Relaxed surfaces of Cu2AuPSe4 (I-42m)

Miller indices refer to the conventional cell with roughly a = 5.8 Å, c = 10.4 Å. A slab's termination, or an adsorbate's site, needn't be the most stable one. Unless it was free, the lattice is the bulk crystal's, which may come from another functional.

A (101) slab (3 Au, 6 Cu, 3 P and 12 Se atoms), relaxed in r2SCAN with the first 10 atoms held:
24
Lattice="5.7108 0 0 -2.8554 6.0186 0 0 0 28.5722" pbc="T T F"
Se 1.288 5.26 11.408
Au 2.855 3.309 12.137
Se 1.288 1.358 12.867
Cu 0 5.641 13.394
Se -1.288 3.773 14.168
P 0 1.955 14.651
Se 4.423 0.136 15.134
Cu 2.855 4.287 15.908
Se 1.288 2.551 16.435
Au 2.855 0.6 17.164
Se 0.952 3.977 7.578
Au 2.775 5.486 7.985
Cu 2.618 2.83 8.747
Se 1.708 0.619 9.084
P -0.009 4.653 9.618
Se -1.26 2.81 10.152
Cu 0.054 0.878 10.842
Se -1.549 4.644 17.832
Cu 0.149 3.077 18.527
Se 4.538 1.155 19.041
P 2.924 5.309 19.669
Cu 2.496 1.505 20.095
Se 1.566 3.638 20.314
Se -1.509 5.87 21.3

A (001) slab (3 Au, 6 Cu, 3 P and 12 Se atoms), relaxed in r2SCAN:
24
Lattice="5.7108 0 0 0 5.7108 0 0 0 30.1145" pbc="T T F"
Se 3.911 1.516 8.332
Cu 0 2.855 8.273
Se 1.8 4.195 8.332
Au 0 0 9.239
P 2.855 2.855 9.869
Se 1.53 1.553 11.128
Se 4.181 4.157 11.128
Cu 2.855 0 12.392
Cu 0 2.855 12.426
Se 4.419 1.284 13.689
Se 1.292 4.427 13.689
P 0 0 15.057
Au 2.855 2.855 15.057
Se 1.292 1.284 16.425
Se 4.419 4.427 16.425
Cu 2.855 0 17.722
Cu 0 2.855 17.688
Se 4.181 1.553 18.986
Se 1.53 4.157 18.986
P 2.855 2.855 20.246
Au 0 0 20.876
Se 1.8 1.516 21.783
Cu 0 2.855 21.842
Se 3.911 4.195 21.783

A (110) slab (3 Au, 6 Cu, 3 P and 12 Se atoms), relaxed in r2SCAN with the first 8 atoms held:
24
Lattice="6.6616 0 0 -1.7659 6.4233 0 0 0 24.5133" pbc="T T F"
P 0 0 11.148
Se 0.013 2.28 11.148
Au 2.448 3.212 11.148
Se 2.701 5.806 11.148
Se -0.675 5.592 12.969
Cu 3.331 0 13.167
Cu -0.883 3.212 13.167
Se 3.539 2.38 13.365
Se 0.233 2.726 7.038
P 2.486 3.182 7.02
Se 2.329 5.475 7.038
Au 6.15 0.39 7.458
Se 3.467 2.435 8.961
Cu 3.352 0.025 9.081
Cu 5.76 3.185 9.081
Se -0.679 5.595 9.333
Se 0.29 2.437 15.119
Se 2.623 5.498 15.119
P 2.435 3.221 15.186
Au -1.365 6.118 15.523
Cu 2.894 0.145 16.593
Cu 5.523 3.595 16.593
Se 3.464 2.437 16.982
Se -0.491 5.452 17.775

A (211) slab (5 Au, 10 Cu, 5 P and 20 Se atoms), relaxed in r2SCAN with the first 14 atoms held:
40
Lattice="6.6616 0 0 -0.6819 10.4469 0 0 0 26.2521" pbc="T T F"
Se 5.304 3.025 10.973
P 5.98 8.886 11.455
Se 3.785 9.455 11.694
Cu 5.097 5.144 12.076
Se 2.857 5.834 12.58
Au 4.214 1.401 12.696
Se 1.779 2.261 13.057
Cu 2.649 8.106 13.317
Se 0.409 8.949 13.456
P 1.766 4.363 13.938
Se 6.233 4.932 14.176
Cu 0.883 0.621 14.559
Se 5.304 1.311 15.062
Au 5.98 7.325 15.179
Se 2.912 7.924 7.428
Se 4.967 4.685 7.611
Se 3.904 1.133 7.956
Cu 0.484 4.559 8.275
Au 6.046 0.38 8.743
Cu 4.457 6.815 8.732
P 4.098 3.115 9.001
Au 1.26 7.042 8.961
Cu 3.265 9.11 9.388
Se 2.111 3.843 9.694
Se 0.6 10.252 10.122
Se 5.986 6.769 10.505
Cu 0.848 2.093 10.744
Se 3.535 8.166 15.526
Cu 5.297 3.539 15.947
Se 2.957 4.389 15.929
P 3.513 10.286 16.468
Se 2.052 0.531 16.685
Cu 2.597 6.524 17.057
Au 1.095 3.615 17.283
Se 0.335 7.109 17.543
Cu -0.134 9.383 17.516
Se 5.59 3.642 18.336
Se 4.536 10.327 18.36
P 5.686 5.849 19.004
Se 3.684 6.62 19.16
